Relaxed structures from a DFT study of the reaction Ge2H6(g) → GeH3* + GeH3* (dissociative adsorption) at the two atoms of one dimer (bare Si and bare Si) on otherwise H-covered Si(001)-2×1, with one Ga atom in the nearest like top site that isn't bonded to the site

They can include metastable forms and reference structures, such as a clean host or a free molecule. Learned potentials proposed many of the starting structures, and made any amorphous part.

A slab (GaGe2H51Si111), relaxed in r2SCAN+rVV10 with the first 64 atoms held:
165
Lattice="15.3748 0 0 0 15.3748 0 0 0 27.5" pbc="T T F"
H 1.922 0.789 6
H 5.766 0.789 6
H 9.609 0.789 6
H 13.453 0.789 6
H 1.922 3.055 6
H 5.766 3.055 6
H 9.609 3.055 6
H 13.453 3.055 6
H 1.922 4.633 6
H 5.766 4.633 6
H 9.609 4.633 6
H 13.453 4.633 6
H 1.922 6.899 6
H 5.766 6.899 6
H 9.609 6.899 6
H 13.453 6.899 6
H 1.922 8.476 6
H 5.766 8.476 6
H 9.609 8.476 6
H 13.453 8.476 6
H 1.922 10.742 6
H 5.766 10.742 6
H 9.609 10.742 6
H 13.453 10.742 6
H 1.922 12.32 6
H 5.766 12.32 6
H 9.609 12.32 6
H 13.453 12.32 6
H 1.922 14.586 6
H 5.766 14.586 6
H 9.609 14.586 6
H 13.453 14.586 6
Si 1.922 1.922 6.968
Si 5.766 1.922 6.968
Si 9.609 1.922 6.968
Si 13.453 1.922 6.968
Si 1.922 5.766 6.968
Si 5.766 5.766 6.968
Si 9.609 5.766 6.968
Si 13.453 5.766 6.968
Si 1.922 9.609 6.968
Si 5.766 9.609 6.968
Si 9.609 9.609 6.968
Si 13.453 9.609 6.968
Si 1.922 13.453 6.968
Si 5.766 13.453 6.968
Si 9.609 13.453 6.968
Si 13.453 13.453 6.968
Si 0 1.922 8.327
Si 3.844 1.922 8.327
Si 7.687 1.922 8.327
Si 11.531 1.922 8.327
Si 0 5.766 8.327
Si 3.844 5.766 8.327
Si 7.687 5.766 8.327
Si 11.531 5.766 8.327
Si 0 9.609 8.327
Si 3.844 9.609 8.327
Si 7.687 9.609 8.327
Si 11.531 9.609 8.327
Si 0 13.453 8.327
Si 3.844 13.453 8.327
Si 7.687 13.453 8.327
Si 11.531 13.453 8.327
Si 7.659 0.002 9.689
Si 11.558 0.002 9.687
Si 3.877 3.843 9.687
Si 7.655 3.842 9.685
Si 11.558 3.842 9.691
Si 15.336 3.845 9.686
Si 3.873 7.69 9.678
Si 7.666 7.686 9.688
Si 11.571 7.688 9.681
Si 15.345 7.689 9.681
Si 3.873 11.531 9.683
Si 7.65 11.532 9.679
Si 11.567 11.531 9.682
Si 15.337 11.529 9.687
Si 3.875 15.372 9.682
Si 15.343 15.373 9.678
Si 9.606 11.54 10.943
Si 9.609 0.013 10.978
Si 1.92 3.843 10.957
Si 9.601 3.835 10.97
Si 1.924 7.687 10.957
Si 9.624 7.681 10.966
Si 1.919 11.529 10.959
Si 1.921 15.371 10.955
Si 5.769 3.84 11.13
Si 13.448 3.85 11.133
Si 5.762 7.693 11.109
Si 13.462 7.694 11.12
Si 5.763 11.535 11.122
Si 13.45 11.522 11.134
Si 5.762 15.369 11.122
Si 13.456 15.368 11.113
Si 1.916 1.918 12.269
Si 9.598 1.931 12.32
Si 1.922 5.765 12.274
Si 9.654 5.757 12.292
Si 1.921 9.607 12.276
Si 9.654 9.619 12.264
Si 1.922 13.451 12.274
Si 9.615 13.451 12.272
Si 5.758 1.909 12.527
Si 13.455 1.908 12.51
Si 5.754 5.782 12.508
Si 13.447 5.786 12.526
Si 5.759 9.608 12.516
Si 13.438 9.601 12.542
Si 5.768 13.45 12.531
Si 13.455 13.451 12.521
Si 7.773 5.802 13.745
Si 7.8 9.668 13.74
Si 0.101 1.914 13.756
Si 3.727 1.914 13.761
Si 7.75 1.866 13.812
Si 11.452 1.927 13.781
Si 0.104 5.773 13.758
Si 3.735 5.762 13.77
Si 11.449 5.843 13.808
Si 11.416 9.538 13.806
Si 0.106 9.604 13.768
Si 3.736 9.609 13.77
Si 0.108 13.449 13.765
Si 7.804 13.435 13.768
Si 11.429 13.446 13.763
Si 3.735 13.451 13.768
Si 8.74 7.724 14.609
Ga 8.6 3.846 14.82
Si 0.695 3.843 14.968
Si 3.099 3.834 14.973
Si 11.02 3.875 15.023
Si 0.719 7.685 14.991
Si 3.128 7.685 14.987
Si 0.715 11.527 14.985
Si 3.124 11.531 14.987
Si 8.448 11.537 14.991
Si 10.855 11.509 14.977
Si 8.419 15.335 14.996
Si 0.712 15.372 14.983
Si 3.119 15.371 14.986
Si 10.829 15.371 14.986
Si 11.001 7.69 15.264
H 7.735 7.878 16.293
H 0.176 -0.001 16.378
H 3.656 0.001 16.38
H 0.173 3.84 16.367
H 3.596 3.821 16.382
H 11.583 3.854 16.406
H 5.734 4.804 16.394
H 0.191 7.681 16.387
H 3.676 7.682 16.38
H 0.184 11.531 16.381
H 3.661 11.53 16.382
H 7.889 11.502 16.377
H 11.367 11.536 16.381
H 7.894 15.317 16.395
H 11.357 15.354 16.383
H 8.091 4.072 16.772
Ge 6.902 4.903 17.359
Ge 7.576 7.185 17.696
H 8.915 7.33 18.398
H 6.474 7.961 18.409
H 6.568 4.231 18.688

A slab (GaGe2H51Si111), relaxed in r2SCAN+rVV10 with the first 64 atoms held:
165
Lattice="15.3748 0 0 0 15.3748 0 0 0 27.5" pbc="T T F"
H 1.922 0.789 6
H 5.766 0.789 6
H 9.609 0.789 6
H 13.453 0.789 6
H 1.922 3.055 6
H 5.766 3.055 6
H 9.609 3.055 6
H 13.453 3.055 6
H 1.922 4.633 6
H 5.766 4.633 6
H 9.609 4.633 6
H 13.453 4.633 6
H 1.922 6.899 6
H 5.766 6.899 6
H 9.609 6.899 6
H 13.453 6.899 6
H 1.922 8.476 6
H 5.766 8.476 6
H 9.609 8.476 6
H 13.453 8.476 6
H 1.922 10.742 6
H 5.766 10.742 6
H 9.609 10.742 6
H 13.453 10.742 6
H 1.922 12.32 6
H 5.766 12.32 6
H 9.609 12.32 6
H 13.453 12.32 6
H 1.922 14.586 6
H 5.766 14.586 6
H 9.609 14.586 6
H 13.453 14.586 6
Si 1.922 1.922 6.968
Si 5.766 1.922 6.968
Si 9.609 1.922 6.968
Si 13.453 1.922 6.968
Si 1.922 5.766 6.968
Si 5.766 5.766 6.968
Si 9.609 5.766 6.968
Si 13.453 5.766 6.968
Si 1.922 9.609 6.968
Si 5.766 9.609 6.968
Si 9.609 9.609 6.968
Si 13.453 9.609 6.968
Si 1.922 13.453 6.968
Si 5.766 13.453 6.968
Si 9.609 13.453 6.968
Si 13.453 13.453 6.968
Si 0 1.922 8.327
Si 3.844 1.922 8.327
Si 7.687 1.922 8.327
Si 11.531 1.922 8.327
Si 0 5.766 8.327
Si 3.844 5.766 8.327
Si 7.687 5.766 8.327
Si 11.531 5.766 8.327
Si 0 9.609 8.327
Si 3.844 9.609 8.327
Si 7.687 9.609 8.327
Si 11.531 9.609 8.327
Si 0 13.453 8.327
Si 3.844 13.453 8.327
Si 7.687 13.453 8.327
Si 11.531 13.453 8.327
Si 7.656 0.001 9.686
Si 11.56 0 9.685
Si 3.887 3.846 9.692
Si 7.656 3.845 9.69
Si 11.561 3.841 9.686
Si 15.345 3.844 9.683
Si 3.876 7.689 9.682
Si 7.651 7.686 9.69
Si 11.552 7.686 9.688
Si 15.344 7.689 9.681
Si 3.881 11.53 9.685
Si 7.652 11.531 9.681
Si 11.572 11.534 9.673
Si 15.347 11.532 9.681
Si 3.872 15.372 9.678
Si 15.342 15.372 9.681
Si 9.618 11.544 10.935
Si 1.92 -0.001 10.955
Si 9.609 0.01 10.968
Si 1.926 3.846 10.958
Si 9.61 3.835 10.969
Si 1.922 7.688 10.957
Si 9.602 7.678 10.979
Si 1.925 11.532 10.956
Si 13.454 3.837 11.121
Si 5.775 3.852 11.148
Si 5.757 7.69 11.129
Si 13.45 7.691 11.113
Si 5.768 11.524 11.133
Si 13.456 11.537 11.117
Si 5.756 15.369 11.113
Si 13.454 15.369 11.117
Si 1.918 1.921 12.269
Si 9.597 1.923 12.306
Si 1.922 5.768 12.275
Si 9.567 5.751 12.311
Si 1.921 9.611 12.271
Si 9.58 9.629 12.261
Si 1.921 13.453 12.273
Si 9.608 13.452 12.266
Si 5.757 1.904 12.517
Si 13.455 1.909 12.518
Si 13.463 5.772 12.507
Si 5.774 9.605 12.543
Si 13.459 9.613 12.51
Si 5.763 13.452 12.522
Si 13.452 13.451 12.525
Si 5.772 5.787 12.552
Si 0.106 1.918 13.76
Si 3.73 1.918 13.758
Si 7.753 1.854 13.786
Si 11.442 1.918 13.774
Si 11.459 5.707 13.775
Si 0.105 5.764 13.76
Si 3.73 5.775 13.778
Si 7.769 5.869 13.842
Si 0.104 9.616 13.761
Si 3.731 9.611 13.768
Si 7.807 9.581 13.793
Si 11.432 9.657 13.75
Si 7.795 13.434 13.756
Si 11.419 13.449 13.763
Si 0.107 13.454 13.765
Si 3.734 13.453 13.767
Si 10.481 7.682 14.529
Ga 8.483 3.844 14.859
Si 0.714 0 14.985
Si 3.122 0.001 14.985
Si 0.71 3.841 14.979
Si 3.118 3.84 14.977
Si 10.914 3.815 15.048
Si 0.692 7.691 14.978
Si 3.094 7.698 14.986
Si 0.714 11.533 14.985
Si 3.122 11.532 14.986
Si 8.374 11.523 14.981
Si 10.778 11.544 14.995
Si 8.406 15.332 14.985
Si 10.814 15.368 14.985
Si 8.278 7.739 15.2
H 5.532 6.019 16.193
H 0.177 0.001 16.378
H 3.658 0.005 16.379
H 0.177 3.842 16.374
H 3.643 3.82 16.376
H 11.548 3.837 16.399
H 0.153 7.692 16.371
H 3.591 7.723 16.394
H 0.176 11.53 16.378
H 3.654 11.531 16.382
H 7.851 11.542 16.38
H 11.334 11.521 16.38
H 7.876 15.324 16.382
H 11.347 15.354 16.381
H 7.81 3.605 16.639
Ge 5.891 5.981 17.67
H 9.175 5.342 17.769
Ge 7.849 4.605 17.868
H 6.175 7.378 18.192
H 4.751 5.344 18.458
H 7.876 3.644 19.053

A slab (GaGe2H51Si111), relaxed in r2SCAN+rVV10 with the first 64 atoms held:
165
Lattice="15.3748 0 0 0 15.3748 0 0 0 27.5" pbc="T T F"
H 1.922 0.789 6
H 5.766 0.789 6
H 9.609 0.789 6
H 13.453 0.789 6
H 1.922 3.055 6
H 5.766 3.055 6
H 9.609 3.055 6
H 13.453 3.055 6
H 1.922 4.633 6
H 5.766 4.633 6
H 9.609 4.633 6
H 13.453 4.633 6
H 1.922 6.899 6
H 5.766 6.899 6
H 9.609 6.899 6
H 13.453 6.899 6
H 1.922 8.476 6
H 5.766 8.476 6
H 9.609 8.476 6
H 13.453 8.476 6
H 1.922 10.742 6
H 5.766 10.742 6
H 9.609 10.742 6
H 13.453 10.742 6
H 1.922 12.32 6
H 5.766 12.32 6
H 9.609 12.32 6
H 13.453 12.32 6
H 1.922 14.586 6
H 5.766 14.586 6
H 9.609 14.586 6
H 13.453 14.586 6
Si 1.922 1.922 6.968
Si 5.766 1.922 6.968
Si 9.609 1.922 6.968
Si 13.453 1.922 6.968
Si 1.922 5.766 6.968
Si 5.766 5.766 6.968
Si 9.609 5.766 6.968
Si 13.453 5.766 6.968
Si 1.922 9.609 6.968
Si 5.766 9.609 6.968
Si 9.609 9.609 6.968
Si 13.453 9.609 6.968
Si 1.922 13.453 6.968
Si 5.766 13.453 6.968
Si 9.609 13.453 6.968
Si 13.453 13.453 6.968
Si 0 1.922 8.327
Si 3.844 1.922 8.327
Si 7.687 1.922 8.327
Si 11.531 1.922 8.327
Si 0 5.766 8.327
Si 3.844 5.766 8.327
Si 7.687 5.766 8.327
Si 11.531 5.766 8.327
Si 0 9.609 8.327
Si 3.844 9.609 8.327
Si 7.687 9.609 8.327
Si 11.531 9.609 8.327
Si 0 13.453 8.327
Si 3.844 13.453 8.327
Si 7.687 13.453 8.327
Si 11.531 13.453 8.327
Si 7.656 0.001 9.686
Si 11.56 0.001 9.685
Si 15.34 -0.002 9.683
Si 3.885 3.845 9.69
Si 7.657 3.844 9.688
Si 11.563 3.841 9.687
Si 15.343 3.844 9.685
Si 3.874 7.69 9.68
Si 7.652 7.686 9.689
Si 11.555 7.687 9.687
Si 15.343 7.688 9.683
Si 3.88 11.53 9.685
Si 7.653 11.531 9.681
Si 11.574 11.533 9.675
Si 15.347 11.531 9.683
Si 3.87 15.372 9.677
Si 9.619 11.546 10.935
Si 9.61 0.011 10.969
Si 1.925 3.844 10.958
Si 9.612 3.835 10.967
Si 1.922 7.687 10.958
Si 9.605 7.682 10.975
Si 1.925 11.53 10.959
Si 1.919 15.373 10.956
Si 5.775 3.849 11.142
Si 13.453 3.839 11.126
Si 5.755 7.692 11.124
Si 13.45 7.689 11.118
Si 5.768 11.525 11.131
Si 13.457 11.535 11.122
Si 5.754 15.367 11.11
Si 13.452 15.371 11.122
Si 1.917 1.92 12.271
Si 9.596 1.925 12.306
Si 1.923 5.766 12.275
Si 9.572 5.756 12.303
Si 1.924 9.608 12.275
Si 9.58 9.63 12.26
Si 1.921 13.452 12.274
Si 9.608 13.453 12.267
Si 5.754 1.902 12.512
Si 13.451 1.913 12.526
Si 5.771 5.786 12.537
Si 13.461 5.773 12.518
Si 5.774 9.606 12.539
Si 13.461 9.609 12.518
Si 5.762 13.452 12.521
Si 13.451 13.451 12.528
Si 0.106 1.918 13.764
Si 3.731 1.917 13.76
Si 7.748 1.854 13.777
Si 11.433 1.925 13.784
Si 11.451 5.709 13.785
Si 0.11 5.765 13.767
Si 3.736 5.77 13.768
Si 7.768 5.875 13.817
Si 0.111 9.61 13.769
Si 3.736 9.607 13.77
Si 7.805 9.582 13.788
Si 11.429 9.655 13.754
Si 7.792 13.434 13.756
Si 0.108 13.452 13.767
Si 3.734 13.452 13.766
Si 11.417 13.45 13.765
Si 10.461 7.684 14.53
Ga 8.456 3.852 14.843
Si 0.716 -0.001 14.986
Si 3.123 -0.001 14.985
Si 0.717 3.84 14.983
Si 3.126 3.841 14.978
Si 0.714 7.687 14.989
Si 3.122 7.687 14.99
Si 0.718 11.532 14.987
Si 3.126 11.53 14.987
Si 8.371 11.522 14.979
Si 10.775 11.545 14.996
Si 8.4 15.335 14.982
Si 10.808 15.37 14.988
Si 10.891 3.82 15.065
Si 8.253 7.737 15.202
H 0.179 -0.001 16.38
H 3.66 0.002 16.379
H 0.186 3.841 16.379
H 3.654 3.834 16.376
H 11.53 3.84 16.414
H 0.173 7.687 16.381
H 3.653 7.687 16.387
H 0.181 11.53 16.381
H 3.658 11.533 16.382
H 7.847 11.539 16.378
H 11.329 11.521 16.382
H 7.868 15.328 16.379
H 11.338 15.354 16.384
H 7.752 3.648 16.608
H 6.043 5.445 16.743
Ge 7.044 4.671 17.587
H 10.004 5.985 17.778
H 6.311 3.723 18.534
Ge 8.767 5.963 18.66
H 8.267 7.375 18.915
H 9.097 5.278 19.985

A slab (GaGe2H51Si111), relaxed in r2SCAN+rVV10 with the first 64 atoms held:
165
Lattice="15.3748 0 0 0 15.3748 0 0 0 27.5" pbc="T T F"
H 1.922 0.789 6
H 5.766 0.789 6
H 9.609 0.789 6
H 13.453 0.789 6
H 1.922 3.055 6
H 5.766 3.055 6
H 9.609 3.055 6
H 13.453 3.055 6
H 1.922 4.633 6
H 5.766 4.633 6
H 9.609 4.633 6
H 13.453 4.633 6
H 1.922 6.899 6
H 5.766 6.899 6
H 9.609 6.899 6
H 13.453 6.899 6
H 1.922 8.476 6
H 5.766 8.476 6
H 9.609 8.476 6
H 13.453 8.476 6
H 1.922 10.742 6
H 5.766 10.742 6
H 9.609 10.742 6
H 13.453 10.742 6
H 1.922 12.32 6
H 5.766 12.32 6
H 9.609 12.32 6
H 13.453 12.32 6
H 1.922 14.586 6
H 5.766 14.586 6
H 9.609 14.586 6
H 13.453 14.586 6
Si 1.922 1.922 6.968
Si 5.766 1.922 6.968
Si 9.609 1.922 6.968
Si 13.453 1.922 6.968
Si 1.922 5.766 6.968
Si 5.766 5.766 6.968
Si 9.609 5.766 6.968
Si 13.453 5.766 6.968
Si 1.922 9.609 6.968
Si 5.766 9.609 6.968
Si 9.609 9.609 6.968
Si 13.453 9.609 6.968
Si 1.922 13.453 6.968
Si 5.766 13.453 6.968
Si 9.609 13.453 6.968
Si 13.453 13.453 6.968
Si 0 1.922 8.327
Si 3.844 1.922 8.327
Si 7.687 1.922 8.327
Si 11.531 1.922 8.327
Si 0 5.766 8.327
Si 3.844 5.766 8.327
Si 7.687 5.766 8.327
Si 11.531 5.766 8.327
Si 0 9.609 8.327
Si 3.844 9.609 8.327
Si 7.687 9.609 8.327
Si 11.531 9.609 8.327
Si 0 13.453 8.327
Si 3.844 13.453 8.327
Si 7.687 13.453 8.327
Si 11.531 13.453 8.327
Si 7.657 0.002 9.688
Si 11.561 0.002 9.687
Si 3.879 3.844 9.687
Si 7.655 3.843 9.687
Si 11.557 3.843 9.692
Si 15.341 3.844 9.683
Si 3.872 7.691 9.678
Si 7.657 7.686 9.687
Si 11.562 7.685 9.686
Si 15.344 7.689 9.68
Si 3.877 11.531 9.683
Si 7.655 11.531 9.682
Si 11.569 11.531 9.68
Si 15.345 11.531 9.683
Si 3.872 15.371 9.678
Si 15.344 15.373 9.68
Si 9.615 11.533 10.948
Si 9.61 0.009 10.973
Si 1.921 3.844 10.957
Si 9.601 3.839 10.977
Si 1.921 7.689 10.958
Si 9.61 7.678 10.971
Si 1.924 11.531 10.958
Si 1.921 15.373 10.956
Si 5.77 3.843 11.133
Si 13.453 3.843 11.126
Si 5.757 7.697 11.113
Si 13.458 7.693 11.117
Si 5.766 11.531 11.124
Si 13.457 11.531 11.123
Si 5.757 15.366 11.115
Si 13.458 15.37 11.118
Si 1.92 1.921 12.271
Si 9.603 1.927 12.316
Si 1.919 5.767 12.272
Si 9.602 5.755 12.307
Si 1.925 9.61 12.275
Si 9.617 9.615 12.267
Si 9.613 13.449 12.27
Si 1.924 13.452 12.274
Si 5.753 1.903 12.516
Si 13.462 1.911 12.518
Si 5.751 5.785 12.512
Si 13.463 5.776 12.515
Si 5.766 9.611 12.525
Si 13.459 9.61 12.523
Si 5.766 13.451 12.526
Si 13.458 13.452 12.523
Si 7.744 1.845 13.794
Si 0.111 1.92 13.765
Si 3.73 1.918 13.762
Si 11.454 1.922 13.782
Si 0.109 5.768 13.767
Si 3.731 5.769 13.763
Si 7.744 5.849 13.784
Si 11.45 5.764 13.769
Si 0.111 9.61 13.767
Si 3.738 9.61 13.77
Si 7.805 9.632 13.754
Si 11.428 9.612 13.761
Si 7.801 13.435 13.762
Si 0.111 13.452 13.767
Si 3.736 13.453 13.768
Si 11.428 13.45 13.761
Ga 8.561 3.85 14.746
Si 0.717 -0.001 14.987
Si 3.125 -0.001 14.987
Si 0.718 3.844 14.982
Si 3.128 3.844 14.98
Si 10.978 3.847 15.042
Si 0.719 7.689 14.984
Si 3.123 7.688 14.984
Si 8.421 7.737 14.985
Si 10.829 7.688 14.985
Si 0.719 11.531 14.988
Si 3.127 11.531 14.989
Si 8.413 11.531 14.986
Si 10.821 11.531 14.987
Si 8.419 15.329 14.993
Si 10.827 15.369 14.988
H 0.18 -0.001 16.38
H 3.662 0.003 16.38
H 0.187 3.843 16.378
H 3.663 3.845 16.374
H 11.558 3.852 16.416
H 0.198 7.691 16.383
H 3.645 7.683 16.383
H 0.182 11.53 16.381
H 3.662 11.532 16.383
H 7.87 11.527 16.378
H 11.359 11.539 16.379
H 7.888 15.318 16.388
H 11.357 15.352 16.384
H 13.158 7.26 17.181
Ge 11.68 7.643 17.201
Ge 7.561 7.709 17.197
H 6.068 8.03 17.191
H 7.75 6.321 17.81
H 11.538 9.001 17.883
H 10.929 6.606 18.035
H 8.27 8.727 18.088

A slab (GaGe2H51Si111), relaxed in r2SCAN+rVV10 with the first 64 atoms held:
165
Lattice="15.3748 0 0 0 15.3748 0 0 0 27.5" pbc="T T F"
H 1.922 0.789 6
H 5.766 0.789 6
H 9.609 0.789 6
H 13.453 0.789 6
H 1.922 3.055 6
H 5.766 3.055 6
H 9.609 3.055 6
H 13.453 3.055 6
H 1.922 4.633 6
H 5.766 4.633 6
H 9.609 4.633 6
H 13.453 4.633 6
H 1.922 6.899 6
H 5.766 6.899 6
H 9.609 6.899 6
H 13.453 6.899 6
H 1.922 8.476 6
H 5.766 8.476 6
H 9.609 8.476 6
H 13.453 8.476 6
H 1.922 10.742 6
H 5.766 10.742 6
H 9.609 10.742 6
H 13.453 10.742 6
H 1.922 12.32 6
H 5.766 12.32 6
H 9.609 12.32 6
H 13.453 12.32 6
H 1.922 14.586 6
H 5.766 14.586 6
H 9.609 14.586 6
H 13.453 14.586 6
Si 1.922 1.922 6.968
Si 5.766 1.922 6.968
Si 9.609 1.922 6.968
Si 13.453 1.922 6.968
Si 1.922 5.766 6.968
Si 5.766 5.766 6.968
Si 9.609 5.766 6.968
Si 13.453 5.766 6.968
Si 1.922 9.609 6.968
Si 5.766 9.609 6.968
Si 9.609 9.609 6.968
Si 13.453 9.609 6.968
Si 1.922 13.453 6.968
Si 5.766 13.453 6.968
Si 9.609 13.453 6.968
Si 13.453 13.453 6.968
Si 0 1.922 8.327
Si 3.844 1.922 8.327
Si 7.687 1.922 8.327
Si 11.531 1.922 8.327
Si 0 5.766 8.327
Si 3.844 5.766 8.327
Si 7.687 5.766 8.327
Si 11.531 5.766 8.327
Si 0 9.609 8.327
Si 3.844 9.609 8.327
Si 7.687 9.609 8.327
Si 11.531 9.609 8.327
Si 0 13.453 8.327
Si 3.844 13.453 8.327
Si 7.687 13.453 8.327
Si 11.531 13.453 8.327
Si 7.659 0.002 9.689
Si 11.558 0.002 9.687
Si 3.877 3.843 9.687
Si 7.655 3.842 9.685
Si 11.558 3.842 9.691
Si 15.336 3.845 9.686
Si 3.873 7.69 9.678
Si 7.666 7.686 9.688
Si 11.571 7.688 9.681
Si 15.345 7.689 9.681
Si 3.873 11.531 9.683
Si 7.651 11.533 9.679
Si 11.567 11.531 9.682
Si 15.337 11.529 9.687
Si 3.875 15.372 9.682
Si 15.343 15.373 9.678
Si 9.607 11.54 10.943
Si 9.608 0.013 10.978
Si 1.919 3.843 10.957
Si 9.601 3.835 10.97
Si 1.924 7.687 10.957
Si 9.624 7.681 10.966
Si 1.919 11.529 10.959
Si 1.921 15.371 10.955
Si 5.769 3.84 11.13
Si 13.448 3.85 11.134
Si 5.762 7.693 11.109
Si 13.462 7.694 11.12
Si 5.763 11.535 11.122
Si 13.45 11.522 11.134
Si 5.762 15.369 11.122
Si 13.456 15.368 11.114
Si 1.916 1.918 12.269
Si 9.598 1.931 12.321
Si 1.922 5.765 12.274
Si 9.654 5.757 12.292
Si 1.921 9.607 12.276
Si 9.654 9.62 12.263
Si 1.922 13.451 12.274
Si 9.615 13.451 12.272
Si 5.759 1.909 12.527
Si 13.455 1.908 12.51
Si 5.754 5.782 12.508
Si 13.446 5.786 12.526
Si 5.759 9.608 12.516
Si 13.438 9.601 12.542
Si 5.768 13.45 12.531
Si 13.455 13.451 12.521
Si 7.772 5.802 13.746
Si 7.8 9.668 13.738
Si 0.102 1.914 13.756
Si 3.727 1.914 13.761
Si 7.75 1.866 13.813
Si 11.453 1.927 13.781
Si 0.104 5.773 13.758
Si 3.735 5.762 13.77
Si 11.449 5.843 13.809
Si 11.415 9.538 13.807
Si 0.106 9.604 13.768
Si 3.736 9.609 13.77
Si 0.108 13.45 13.765
Si 7.804 13.435 13.768
Si 11.429 13.446 13.764
Si 3.735 13.451 13.768
Si 8.738 7.724 14.609
Ga 8.601 3.846 14.821
Si 0.695 3.843 14.968
Si 3.099 3.834 14.973
Si 11.02 3.875 15.023
Si 0.72 7.685 14.991
Si 3.129 7.685 14.987
Si 0.715 11.527 14.985
Si 3.124 11.531 14.987
Si 8.448 11.537 14.991
Si 10.855 11.509 14.977
Si 8.419 15.335 14.996
Si 0.713 15.372 14.984
Si 3.12 15.372 14.986
Si 10.829 15.371 14.986
Si 10.999 7.69 15.264
H 7.729 7.877 16.291
H 0.177 0 16.378
H 3.657 0.003 16.38
H 0.173 3.841 16.367
H 3.597 3.821 16.382
H 11.583 3.853 16.406
H 5.737 4.792 16.407
H 0.191 7.681 16.387
H 3.677 7.682 16.38
H 0.184 11.53 16.381
H 3.661 11.53 16.382
H 7.888 11.501 16.376
H 11.366 11.536 16.381
H 7.894 15.316 16.395
H 11.357 15.354 16.384
H 8.1 4.077 16.78
Ge 6.908 4.902 17.368
Ge 7.566 7.19 17.696
H 8.899 7.348 18.406
H 6.454 7.962 18.398
H 6.583 4.233 18.7

A slab (GaGe2H51Si111), relaxed in r2SCAN+rVV10 with the first 64 atoms held:
165
Lattice="15.3748 0 0 0 15.3748 0 0 0 27.5" pbc="T T F"
H 1.922 0.789 6
H 5.766 0.789 6
H 9.609 0.789 6
H 13.453 0.789 6
H 1.922 3.055 6
H 5.766 3.055 6
H 9.609 3.055 6
H 13.453 3.055 6
H 1.922 4.633 6
H 5.766 4.633 6
H 9.609 4.633 6
H 13.453 4.633 6
H 1.922 6.899 6
H 5.766 6.899 6
H 9.609 6.899 6
H 13.453 6.899 6
H 1.922 8.476 6
H 5.766 8.476 6
H 9.609 8.476 6
H 13.453 8.476 6
H 1.922 10.742 6
H 5.766 10.742 6
H 9.609 10.742 6
H 13.453 10.742 6
H 1.922 12.32 6
H 5.766 12.32 6
H 9.609 12.32 6
H 13.453 12.32 6
H 1.922 14.586 6
H 5.766 14.586 6
H 9.609 14.586 6
H 13.453 14.586 6
Si 1.922 1.922 6.968
Si 5.766 1.922 6.968
Si 9.609 1.922 6.968
Si 13.453 1.922 6.968
Si 1.922 5.766 6.968
Si 5.766 5.766 6.968
Si 9.609 5.766 6.968
Si 13.453 5.766 6.968
Si 1.922 9.609 6.968
Si 5.766 9.609 6.968
Si 9.609 9.609 6.968
Si 13.453 9.609 6.968
Si 1.922 13.453 6.968
Si 5.766 13.453 6.968
Si 9.609 13.453 6.968
Si 13.453 13.453 6.968
Si 0 1.922 8.327
Si 3.844 1.922 8.327
Si 7.687 1.922 8.327
Si 11.531 1.922 8.327
Si 0 5.766 8.327
Si 3.844 5.766 8.327
Si 7.687 5.766 8.327
Si 11.531 5.766 8.327
Si 0 9.609 8.327
Si 3.844 9.609 8.327
Si 7.687 9.609 8.327
Si 11.531 9.609 8.327
Si 0 13.453 8.327
Si 3.844 13.453 8.327
Si 7.687 13.453 8.327
Si 11.531 13.453 8.327
Si 7.656 0.001 9.686
Si 11.56 0.001 9.685
Si 3.887 3.846 9.692
Si 7.656 3.845 9.69
Si 11.561 3.841 9.686
Si 15.345 3.844 9.684
Si 3.876 7.689 9.682
Si 7.651 7.686 9.69
Si 11.552 7.686 9.688
Si 15.344 7.689 9.681
Si 3.881 11.53 9.685
Si 7.652 11.531 9.681
Si 11.572 11.534 9.673
Si 15.346 11.532 9.681
Si 3.872 15.372 9.678
Si 15.342 15.372 9.681
Si 9.618 11.544 10.934
Si 1.92 -0.001 10.955
Si 9.609 0.011 10.968
Si 1.926 3.846 10.958
Si 9.61 3.835 10.969
Si 1.922 7.688 10.957
Si 9.602 7.678 10.979
Si 1.925 11.532 10.956
Si 13.454 3.838 11.121
Si 5.775 3.853 11.148
Si 5.757 7.69 11.129
Si 13.45 7.691 11.113
Si 5.768 11.525 11.133
Si 13.456 11.537 11.117
Si 5.756 15.369 11.113
Si 13.454 15.369 11.117
Si 1.918 1.921 12.269
Si 9.597 1.923 12.307
Si 1.923 5.768 12.276
Si 9.567 5.752 12.311
Si 1.921 9.611 12.271
Si 9.58 9.629 12.261
Si 1.921 13.453 12.273
Si 9.608 13.452 12.266
Si 5.757 1.904 12.517
Si 13.456 1.91 12.518
Si 13.462 5.772 12.508
Si 5.774 9.605 12.543
Si 13.459 9.613 12.51
Si 5.763 13.452 12.522
Si 13.452 13.451 12.526
Si 5.772 5.788 12.552
Si 0.106 1.918 13.761
Si 3.73 1.918 13.759
Si 7.753 1.854 13.786
Si 11.443 1.918 13.773
Si 11.459 5.706 13.776
Si 0.105 5.764 13.761
Si 3.73 5.775 13.778
Si 7.77 5.869 13.842
Si 0.104 9.616 13.761
Si 3.731 9.611 13.768
Si 7.807 9.582 13.792
Si 11.431 9.657 13.75
Si 7.795 13.434 13.756
Si 11.419 13.449 13.763
Si 0.107 13.454 13.765
Si 3.734 13.453 13.767
Si 10.48 7.682 14.529
Ga 8.483 3.843 14.859
Si 0.715 0 14.985
Si 3.122 0.001 14.985
Si 0.71 3.841 14.98
Si 3.119 3.84 14.977
Si 10.913 3.814 15.048
Si 0.692 7.691 14.978
Si 3.094 7.698 14.987
Si 0.714 11.534 14.985
Si 3.122 11.532 14.987
Si 8.374 11.523 14.981
Si 10.778 11.545 14.996
Si 8.406 15.331 14.985
Si 10.814 15.368 14.985
Si 8.277 7.74 15.201
H 5.523 6.017 16.219
H 0.176 0 16.378
H 3.658 0.005 16.379
H 0.177 3.842 16.375
H 3.643 3.821 16.376
H 11.546 3.836 16.4
H 0.154 7.692 16.371
H 3.591 7.724 16.395
H 0.175 11.53 16.378
H 3.654 11.532 16.382
H 7.851 11.542 16.38
H 11.335 11.521 16.381
H 7.877 15.323 16.382
H 11.348 15.354 16.381
H 7.809 3.603 16.645
H 9.184 5.359 17.729
Ge 5.896 5.974 17.692
Ge 7.867 4.614 17.864
H 6.174 7.372 18.217
H 4.771 5.322 18.489
H 7.929 3.665 19.056
